Relaxed structures: P-31m Ta2N(11-2-1) on P-3m1 Ta2C(01-11)

1 cell of Ta2N(11-2-1) on 3 of Ta2C(01-11), with [1-21-3] along [10-1-1]; the film is strained by +1.8% and +0.6% in the plane and −0.7% along its normal. The learned potential PET-MAD placed the film on the substrate, for up to three pairs of terminations. DFT then relaxed up to 6 Å on each side of the interface, with the rest of the substrate held and the rest of the film rigid, and the same atoms of each slab alone.

The strained slab of P-31m Ta2N(11-2-1) alone (15 N and 30 Ta atoms), relaxed in r2SCAN+rVV10:
45
Lattice="4.6539 5.6192 0 -4.6539 5.6192 0 0 0 24" pbc="T T F"
N -3.103 4.32 6.827
N -0.005 4.319 6.827
Ta 0.1 0.215 6.97
Ta 1.446 5.834 6.968
Ta -1.553 5.886 7.004
Ta 1.497 2.768 7.197
Ta 0.05 8.387 7.197
Ta -1.554 2.871 7.262
N 3.1 6.515 8.091
Ta -3.09 4.508 9.138
Ta -0.02 4.507 9.136
Ta 3.1 4.555 9.065
N 1.57 2.999 9.272
N -0.023 8.618 9.272
Ta 0.005 1.489 9.483
Ta -1.554 7.106 9.527
Ta 1.542 7.108 9.484
N -1.554 5.184 10.476
Ta -1.555 3.265 11.425
Ta 1.548 3.309 11.413
Ta -0.004 8.926 11.412
N 0.02 1.765 11.599
N 1.526 7.381 11.599
Ta -3.1 5.864 11.793
Ta 0 5.853 11.79
Ta 3.105 5.866 11.797
N 3.096 3.948 12.755
Ta -0.01 2 13.745
Ta 1.548 7.622 13.743
Ta -1.554 7.671 13.736
N -3.099 6.139 13.941
N -0.009 6.138 13.941
Ta 1.569 4.644 14.086
Ta -0.018 10.258 14.083
Ta -1.552 4.615 14.159
N -1.554 2.628 15.07
Ta 3.1 6.257 15.934
Ta -3.123 6.318 16.081
Ta 0.015 6.321 16.085
Ta 0.1 3.283 16.201
Ta 1.453 8.905 16.2
N 1.574 4.788 16.386
Ta -1.548 8.847 16.358
N -0.026 10.412 16.379
N -1.554 7.007 17.145

The interface (15 C, 15 N and 60 Ta atoms), relaxed in r2SCAN+rVV10:
90
Lattice="4.6539 5.6192 0 -4.6539 5.6192 0 0 0 34.56" pbc="T T F"
Ta 0.002 1.061 6.713
C -3.102 5.227 6.671
C 0.001 5.227 6.671
C 3.104 5.227 6.671
Ta -1.549 6.681 6.713
Ta 1.554 6.68 6.713
Ta -1.552 3.74 6.973
Ta 1.551 3.74 6.973
Ta -0.001 9.359 6.973
Ta -3.103 5.383 8.974
Ta 0 5.383 8.974
Ta 3.103 5.383 8.974
C -1.551 3.861 9.092
C 1.551 3.861 9.092
C 0 9.48 9.092
Ta -0.002 2.329 9.27
Ta -1.553 7.948 9.27
Ta 1.55 7.948 9.27
Ta -1.551 4.098 11.276
Ta 1.551 4.098 11.276
Ta 0 9.717 11.276
C 0 2.57 11.463
C -1.551 8.189 11.463
C 1.551 8.189 11.463
Ta -3.103 6.661 11.651
Ta 0 6.661 11.651
Ta 3.103 6.661 11.651
Ta -0.002 2.811 13.64
Ta 1.554 8.43 13.64
Ta -1.551 8.453 13.666
C -3.102 6.894 13.815
C -0.001 6.894 13.815
C 3.103 6.905 13.827
Ta -1.551 5.348 13.984
Ta 1.554 5.367 13.986
Ta -0.002 10.986 13.986
Ta -3.078 7.104 15.985
Ta -0.025 7.104 15.985
Ta 3.103 7.126 16.025
C -1.551 5.514 16.11
C -4.646 5.609 16.151
C 1.543 5.609 16.151
Ta -3.135 4.059 16.337
Ta 0.032 4.059 16.337
Ta 3.103 4.085 16.351
N -1.551 7.844 17.407
Ta 0.008 0.237 18.326
Ta -1.552 5.871 18.294
Ta 1.543 5.856 18.325
N -3.092 4.321 18.486
N -0.011 4.321 18.485
Ta -1.552 2.804 18.721
Ta 1.532 2.792 18.696
Ta 0.018 8.411 18.697
N 3.103 6.507 19.674
Ta -3.101 4.599 20.632
Ta -0.003 4.598 20.631
Ta 3.103 4.584 20.607
N 1.532 3.075 20.822
N 0.021 8.694 20.823
Ta 0.002 1.537 21.011
Ta 1.552 7.156 21.012
Ta -1.551 7.189 21.051
N -1.549 5.261 21.972
Ta -1.554 3.357 22.94
Ta 1.55 3.368 22.942
Ta -0.007 8.979 22.944
N 0.009 1.84 23.124
N 1.546 7.458 23.125
Ta -3.092 5.938 23.31
Ta 0.008 5.927 23.307
Ta 3.114 5.94 23.314
N 3.104 4.019 24.27
Ta -1.546 7.731 25.249
Ta 1.571 7.699 25.247
Ta -0.013 2.078 25.25
N -3.084 6.2 25.467
N -0.007 6.198 25.466
Ta -1.545 4.658 25.648
Ta 1.568 4.694 25.6
Ta -0.001 10.311 25.597
N -1.547 2.702 26.595
Ta 3.109 6.317 27.454
Ta -3.163 6.417 27.536
Ta 0.075 6.42 27.534
Ta -1.542 8.943 27.741
Ta 0.074 3.318 27.809
Ta 1.491 8.939 27.809
N 1.554 4.823 27.877
N 0.007 10.444 27.873

The strained slab of P-31m Ta2N(11-2-1) alone (15 N and 30 Ta atoms), relaxed in r2SCAN+rVV10:
45
Lattice="4.6539 5.6192 0 -4.6539 5.6192 0 0 0 24" pbc="T T F"
N -1.558 7.77 6.833
N -3.097 4.358 7.623
N -0.019 4.358 7.622
Ta -1.558 5.942 7.677
Ta 0.117 0.274 7.824
Ta 1.421 5.894 7.824
Ta 1.534 2.828 7.906
Ta 0.005 8.445 7.907
Ta -1.558 2.918 8.037
N 3.096 6.575 8.915
Ta -3.083 4.53 9.927
Ta -0.034 4.531 9.925
Ta 3.097 4.593 9.878
N 1.568 3.044 10.045
N -0.029 8.663 10.045
Ta -0.007 1.57 10.267
Ta -1.557 7.142 10.26
Ta 1.547 7.187 10.269
N -1.555 5.237 11.253
Ta -1.56 3.336 12.208
Ta 1.544 3.347 12.21
Ta -0.014 8.958 12.212
N 0.002 1.819 12.392
N 1.539 7.437 12.394
Ta -3.099 5.917 12.578
Ta 0.002 5.906 12.575
Ta 3.107 5.919 12.583
N 3.097 3.998 13.538
Ta -0.02 2.057 14.518
Ta -1.553 7.71 14.518
Ta 1.564 7.678 14.515
N -3.091 6.179 14.735
N -0.014 6.177 14.735
Ta -1.551 4.637 14.917
Ta 1.561 4.674 14.868
Ta -0.008 10.29 14.866
N -1.553 2.681 15.864
Ta 3.102 6.296 16.722
Ta -3.17 6.396 16.804
Ta 0.068 6.399 16.803
Ta -1.549 8.922 17.009
Ta 0.068 3.297 17.077
N 1.547 4.802 17.145
Ta 1.484 8.918 17.078
N 0 10.423 17.141
